Relaxed crystal structures

Hf4C3O (R-3m), relaxed in r2SCAN:
{"group": "R-3m", "cell": {"a": 3.281, "c": 31.9}, "sites": [["Hf", "6c", 0, 0, 0.3786], ["Hf", "6c", 0, 0, 0.1261], ["C", "6c", 0, 0, 0.2524], ["C", "3b", 0, 0, 0.5], ["O", "3a", 0, 0, 0]]}
